Relaxed point defects in SbCa2Pd6 (R-3m)

Each is one defect in a periodic cell, named by the atoms that it adds and removes. Nearby atoms may have rearranged, and its site needn't be the most stable one. Unless it was free, the lattice is the bulk crystal's, which may come from another functional.

One Ca vacancy (Ca11Pd36Sb6), relaxed in r2SCAN:
53
Lattice="2.8695 8.2835 -6.0332 -5.7389 6.6268 6.0332 8.6084 -8.2835 6.0332" pbc="T T T"
Pd 2.87 3.294 -1.935
Pd 1.407 5.865 -1.935
Pd 4.331 5.864 -1.93
Pd 0.043 8.229 -1.939
Ca 5.719 3.337 -1.119
Sb 5.72 -0.017 0.015
Sb 2.864 5.029 -0.004
Sb 0.054 9.91 -0.005
Ca 0.044 6.649 1.03
Ca 2.874 1.66 1.086
Ca 8.607 1.661 1.097
Ca -2.865 11.584 1.064
Pd 1.49 -0.866 1.905
Pd 4.264 -0.867 1.947
Pd 7.216 -0.86 1.932
Pd 9.998 -0.862 1.896
Pd 0.002 1.714 1.895
Pd 5.737 1.71 1.931
Pd -1.388 4.129 1.936
Pd 1.41 4.119 1.933
Pd 4.343 4.122 1.915
Pd 7.125 4.128 1.927
Pd -1.47 9.088 1.918
Pd -0.007 11.621 1.936
Pd 2.868 6.653 2.002
Pd 1.462 9.095 1.999
Pd 4.255 -2.466 4.115
Pd 7.221 -2.463 4.104
Pd 2.831 -0.056 4.105
Pd -1.367 2.477 4.095
Pd 1.362 2.474 4.099
Pd 4.328 2.499 4.108
Pd 7.145 2.499 4.114
Pd 0.006 4.919 4.106
Pd 5.735 4.909 4.103
Pd -4.263 7.49 4.095
Pd -1.479 7.489 4.112
Pd 5.741 -5.022 4.155
Pd 1.478 7.483 4.156
Pd 4.255 7.48 4.15
Ca 8.628 -4.948 4.932
Ca 5.74 0.001 4.874
Ca -2.859 4.947 4.915
Ca 2.857 4.942 4.935
Sb 5.746 -3.291 6.046
Sb 2.818 1.631 6.029
Sb -5.718 6.614 6.028
Ca 2.829 -1.628 7.056
Ca 0 3.265 7.076
Pd 4.348 0.811 7.944
Pd 5.741 -1.59 7.959
Pd 1.414 0.814 8.034
Pd 2.878 3.344 7.965
